Relaxed point defects in RbGa3 (I-4m2)

Each is one defect in a periodic cell, named by the atoms that it adds and removes. Nearby atoms may have rearranged, and its site needn't be the most stable one. Unless it was free, the lattice is the bulk crystal's, which may come from another functional.

Rb in place of one Ga atom (Ga44Rb16, charge -1, atomic moments summing to 0.6 μB), loosely relaxed in r2SCAN+rVV10:
60
Lattice="9.3784 3.1261 -7.4306 -3.1261 9.3784 -7.4306 9.3784 3.1261 7.4306" pbc="T T T"
Ga 7.689 12.416 -11.646
Ga 3.134 10.694 -10.823
Ga 9.451 10.703 -10.738
Rb 6.26 9.266 -9.425
Ga 10.706 12.522 -9.312
Ga 8.243 6.255 -9.072
Rb 7.748 12.516 -8.284
Ga 6.3 6.266 -7.456
Rb 3.238 9.5 -7.504
Ga 12.434 12.5 -7.454
Rb 9.464 9.28 -7.443
Ga 6.288 4.347 -5.86
Ga 12.491 10.575 -5.861
Ga 12.517 14.417 -5.875
Ga 0.076 8.083 -5.849
Ga 6.304 8.157 -5.819
Ga 12.543 8.167 -5.849
Ga 6.228 10.614 -5.835
Rb 3.168 6.253 -5.581
Rb 15.65 12.457 -5.622
Rb 9.464 6.19 -5.544
Rb 9.466 12.502 -5.245
Ga 1.899 9.28 -4.365
Ga 8.213 3.083 -4.265
Ga 4.424 3.139 -4.203
Ga 4.457 9.314 -4.178
Ga 8.09 9.312 -4.181
Ga 10.672 9.335 -4.135
Ga 14.345 9.455 -4.133
Ga 6.293 4.927 -3.381
Ga 0.096 4.975 -3.35
Ga 12.52 4.857 -3.341
Ga 6.266 7.513 -3.304
Ga 12.498 7.544 -3.347
Ga 6.288 11.172 -3.336
Ga 12.478 11.196 -3.339
Ga 7.566 3.112 -1.857
Rb 3.161 6.264 -1.921
Rb 9.367 6.309 -1.923
Rb 9.422 12.484 -1.793
Ga 5.093 3.12 -1.742
Ga 1.304 3.165 -1.669
Rb 15.707 6.257 -1.688
Ga 5.003 9.323 -1.66
Ga 7.465 9.325 -1.669
Ga 11.304 9.384 -1.638
Ga 13.736 9.373 -1.638
Rb 12.546 6.338 -0.059
Rb 6.335 12.486 -0.073
Ga 3.238 3.115 -0.034
Rb 6.253 6.066 0.003
Ga 9.375 9.33 -0.036
Ga 8.16 3.074 0.512
Ga 3.246 1.192 1.578
Ga 9.267 4.969 1.611
Ga 9.405 7.41 1.586
Rb 5.906 3.135 2.568
Ga 11.244 6.286 3.244
Ga 7.582 6.291 3.32
Ga 9.43 4.44 4.103

Ga in place of one Rb atom (Ga46Rb14, charge -2), loosely relaxed in r2SCAN+rVV10:
60
Lattice="9.3784 3.1261 -7.4306 -3.1261 9.3784 -7.4306 9.3784 3.1261 7.4306" pbc="T T T"
Ga 7.533 12.48 -11.745
Ga 9.391 10.684 -10.774
Ga 3.042 10.671 -10.694
Rb 6.229 9.389 -9.362
Ga 8.094 12.492 -9.174
Ga 10.547 12.5 -9.064
Ga 8.192 6.282 -9.04
Ga 6.246 6.308 -7.453
Rb 3.073 9.403 -7.452
Rb 9.323 9.447 -7.456
Ga 12.458 12.493 -7.425
Ga 8.762 3.153 -6.651
Ga 6.486 4.415 -5.842
Ga -0.005 8.136 -5.827
Ga 6.227 8.187 -5.826
Ga 12.515 8.168 -5.814
Ga 6.229 10.609 -5.793
Ga 12.489 10.588 -5.813
Ga 12.631 14.384 -5.806
Rb 3.174 6.227 -5.563
Rb 9.455 6.337 -5.6
Rb 15.672 12.432 -5.59
Rb 9.407 12.51 -5.408
Ga 4.486 3.114 -4.24
Ga 8.113 3.161 -4.098
Ga 4.397 9.349 -4.114
Ga 1.842 9.392 -4.129
Ga 8.06 9.37 -4.121
Ga 10.648 9.353 -4.129
Ga 14.351 9.42 -4.121
Ga 0.034 4.963 -3.358
Ga 6.191 4.937 -3.285
Ga 12.538 4.952 -3.318
Ga 6.205 7.534 -3.349
Ga 12.545 7.559 -3.318
Ga 6.21 11.193 -3.271
Ga 12.434 11.203 -3.308
Rb 9.379 6.237 -1.932
Rb 3.106 6.275 -1.878
Rb 15.78 6.274 -1.774
Ga 4.995 3.072 -1.694
Ga 7.483 3.159 -1.668
Ga 1.232 3.185 -1.632
Ga 7.434 9.311 -1.626
Ga 11.282 9.338 -1.643
Ga 5.017 9.367 -1.598
Ga 13.71 9.429 -1.638
Rb 9 12.473 -1.617
Ga 3.157 3.134 0.005
Ga 9.38 3.128 -0.01
Rb 6.269 6.213 -0.011
Rb 12.564 6.195 -0.031
Ga 9.379 9.331 -0.013
Ga 3.136 1.213 1.619
Ga 9.413 5.019 1.634
Ga 9.43 7.436 1.598
Rb 6.254 3.137 1.945
Ga 7.568 6.264 3.315
Ga 11.263 6.266 3.312
Ga 9.378 4.438 4.157

Ga in place of one Rb atom (Ga46Rb14, charge -1, atomic moments summing to 0.5 μB), relaxed in r2SCAN+rVV10:
60
Lattice="9.3784 3.1261 -7.4306 -3.1261 9.3784 -7.4306 9.3784 3.1261 7.4306" pbc="T T T"
Ga 7.548 12.495 -11.716
Ga 9.382 10.686 -10.774
Ga 3.068 10.671 -10.715
Rb 6.243 9.374 -9.347
Ga 8.103 12.503 -9.154
Ga 10.553 12.512 -9.074
Ga 8.193 6.248 -9.043
Rb 9.349 9.437 -7.456
Ga 6.255 6.291 -7.447
Rb 3.082 9.395 -7.448
Ga 6.259 12.505 -7.429
Ga 12.467 12.489 -7.429
Ga 8.748 3.116 -6.714
Ga 6.365 4.379 -5.837
Ga 0.02 8.149 -5.823
Ga 6.246 8.181 -5.823
Ga 12.512 8.173 -5.814
Ga 6.251 10.602 -5.792
Ga 12.501 10.592 -5.807
Ga 12.561 14.385 -5.81
Rb 3.16 6.237 -5.552
Rb 9.431 6.283 -5.601
Rb 15.682 12.464 -5.584
Rb 9.393 12.505 -5.417
Ga 4.449 3.121 -4.193
Ga 8.101 3.121 -4.099
Ga 10.657 9.345 -4.131
Ga 1.852 9.388 -4.117
Ga 4.411 9.359 -4.109
Ga 8.077 9.365 -4.115
Ga 14.354 9.413 -4.117
Ga 6.219 4.944 -3.308
Ga 0.015 4.961 -3.35
Ga 12.52 4.96 -3.333
Ga 6.227 7.543 -3.344
Ga 12.528 7.566 -3.319
Ga 6.222 11.198 -3.275
Ga 12.455 11.2 -3.312
Rb 3.113 6.283 -1.888
Rb 9.371 6.251 -1.922
Rb 15.734 6.263 -1.822
Ga 5.023 3.107 -1.678
Ga 7.487 3.139 -1.651
Ga 1.234 3.19 -1.632
Ga 7.452 9.338 -1.624
Ga 5.034 9.376 -1.593
Ga 11.287 9.361 -1.641
Ga 13.718 9.406 -1.637
Rb 9.047 12.491 -1.648
Ga 3.161 3.15 0.002
Rb 6.262 6.218 -0.016
Rb 12.537 6.209 -0.023
Ga 9.393 9.349 -0.007
Ga 3.154 1.221 1.613
Ga 9.389 5.026 1.635
Ga 9.423 7.445 1.602
Rb 6.26 3.13 1.939
Ga 7.56 6.263 3.316
Ga 11.241 6.268 3.312
Ga 9.371 4.432 4.152

One Rb vacancy (Ga126Rb41, charge -1), relaxed in r2SCAN+rVV10:
167
Lattice="0 -6.2523 -14.8613 -3.1261 15.6306 -7.4306 15.6306 -3.1261 7.4306" pbc="T T T"
Ga -1.839 3.172 -18.986
Ga -1.834 9.38 -19.008
Ga 0.007 4.967 -18.176
Ga 0.009 7.554 -18.19
Rb 3.138 6.248 -16.759
Ga -1.21 3.13 -16.485
Ga 1.213 3.124 -16.477
Ga 5.045 3.132 -16.478
Ga -1.206 9.377 -16.493
Ga 1.218 9.375 -16.471
Rb 0.003 -0.019 -14.859
Rb 6.253 0.003 -14.861
Ga 3.122 3.12 -14.862
Rb -0.006 6.255 -14.874
Rb 6.285 6.254 -14.874
Ga 3.132 9.372 -14.863
Ga 3.129 -5.043 -13.251
Ga 3.126 7.46 -13.25
Ga 3.134 -1.214 -13.245
Ga 3.123 1.207 -13.242
Ga 9.373 1.208 -13.249
Ga 3.125 5.04 -13.248
Ga 9.372 5.038 -13.247
Ga 9.37 7.456 -13.246
Rb 0 -3.325 -13.114
Rb 12.506 3.339 -13.125
Rb 6.253 -3.127 -12.951
Rb -0.001 3.119 -12.952
Rb -0.003 9.381 -12.96
Rb 6.248 3.133 -12.949
Rb 6.252 9.381 -12.948
Ga 11.213 0.037 -11.551
Ga 11.212 6.248 -11.572
Ga 4.969 -6.251 -11.535
Ga 7.551 -6.255 -11.54
Ga 1.29 -0.034 -11.549
Ga 4.958 0.001 -11.536
Ga 7.543 0.006 -11.545
Ga -1.296 6.248 -11.544
Ga 1.289 6.26 -11.545
Ga 4.953 6.256 -11.536
Ga 7.536 6.259 -11.531
Ga -1.303 12.497 -11.546
Ga 9.387 -1.828 -10.758
Ga 9.369 4.426 -10.754
Ga 3.127 10.678 -10.753
Ga 3.129 -4.43 -10.746
Ga 9.383 -4.423 -10.742
Ga 3.136 -1.84 -10.749
Ga 3.112 1.824 -10.741
Ga 9.366 1.836 -10.739
Ga 3.119 4.424 -10.747
Ga 3.126 8.087 -10.744
Ga 9.378 8.074 -10.742
Rb 0.001 -3.133 -9.396
Rb 12.502 3.117 -9.4
Rb 6.254 -3.133 -9.323
Rb 12.508 -3.133 -9.328
Rb -0.003 3.12 -9.326
Rb 6.246 3.123 -9.321
Rb -0.007 9.375 -9.331
Rb 6.253 9.372 -9.322
Ga 10.594 -0.004 -9.053
Ga 10.595 6.242 -9.058
Ga -1.91 12.491 -9.052
Ga 1.918 12.51 -9.052
Ga 8.178 -6.251 -9.048
Ga 10.601 -6.258 -9.044
Ga 14.424 -6.246 -9.045
Ga 1.913 -0.004 -9.043
Ga 4.336 -0.004 -9.035
Ga 8.168 0.002 -9.046
Ga 1.911 6.261 -9.045
Ga 4.334 6.254 -9.037
Ga 8.171 6.254 -9.035
Ga 12.496 -6.252 -7.431
Rb 3.113 -3.119 -7.437
Rb 9.385 -3.126 -7.439
Ga -0.002 -0.007 -7.424
Ga 6.248 -0.004 -7.43
Ga 12.503 -0.011 -7.438
Rb 3.12 3.117 -7.429
Rb 9.388 3.129 -7.436
Ga 12.504 6.24 -7.45
Ga -0.005 6.256 -7.432
Ga 6.249 6.25 -7.428
Rb 3.125 9.389 -7.437
Rb 9.394 9.386 -7.435
Ga 0.012 12.496 -7.44
Ga 6.261 -4.338 -5.819
Ga 12.507 -4.344 -5.818
Ga -0.007 -1.923 -5.814
Ga 6.245 -1.917 -5.815
Ga 12.503 -1.922 -5.816
Ga 0.003 1.913 -5.806
Ga 6.251 1.915 -5.814
Ga 12.511 1.906 -5.825
Ga 0 4.334 -5.826
Ga 6.242 4.336 -5.816
Ga 12.503 4.325 -5.832
Ga -0.005 8.177 -5.818
Ga 6.255 8.168 -5.815
Ga 12.503 8.162 -5.836
Ga -0.008 10.598 -5.823
Ga 6.252 10.589 -5.814
Ga 0.015 14.422 -5.821
Rb 3.124 0 -5.451
Rb 9.376 0.003 -5.527
Rb 3.117 6.261 -5.52
Rb 9.381 6.252 -5.522
Rb 3.128 12.514 -5.522
Ga 14.34 -3.164 -4.116
Ga 4.409 -3.134 -4.119
Ga 8.082 -3.112 -4.109
Ga 10.67 -3.117 -4.115
Ga 1.822 3.136 -4.103
Ga 4.404 3.143 -4.109
Ga 8.078 3.117 -4.11
Ga 10.671 3.124 -4.118
Ga 1.829 9.388 -4.114
Ga 4.422 9.395 -4.108
Ga 8.093 9.372 -4.112
Ga 10.678 9.376 -4.111
Ga 12.494 -4.964 -3.319
Ga -0.002 -1.3 -3.285
Ga 6.213 -1.291 -3.306
Ga 12.516 -1.301 -3.314
Ga -0.003 1.294 -3.292
Ga 6.212 1.296 -3.314
Ga 12.507 1.29 -3.322
Ga 12.505 4.948 -3.319
Ga -0.004 4.969 -3.32
Ga 6.244 4.956 -3.307
Ga 12.503 7.536 -3.339
Ga -0.015 7.558 -3.328
Ga 6.255 7.55 -3.317
Ga 6.29 11.215 -3.305
Rb 9.369 -0.005 -1.901
Rb 9.378 6.242 -1.898
Rb 3.121 6.252 -1.897
Rb 2.907 -0.001 -1.732
Rb 9.591 12.495 -1.731
Ga 7.469 -3.128 -1.618
Ga 11.299 -3.124 -1.614
Ga 13.722 -3.131 -1.612
Ga 1.214 3.138 -1.611
Ga 5.04 3.129 -1.61
Ga 7.464 3.12 -1.619
Ga 11.295 3.124 -1.618
Ga 13.717 3.12 -1.615
Ga 7.47 9.376 -1.612
Ga 11.3 9.365 -1.616
Ga 9.381 -3.128 -0.001
Rb 6.225 0.004 -0.012
Rb 12.507 -0.01 -0.005
Ga 3.135 3.135 0.001
Ga 9.375 3.118 -0.004
Rb 12.503 6.276 0.001
Ga 9.369 9.36 -0.001
Ga 9.38 -1.215 1.619
Ga 9.371 1.205 1.61
Ga 9.382 5.04 1.613
Rb 12.505 3.14 1.906
Rb 12.504 -3.123 1.977
Ga 11.22 0.013 3.318
Ga 13.804 0.013 3.321
Ga 9.416 -1.83 4.119
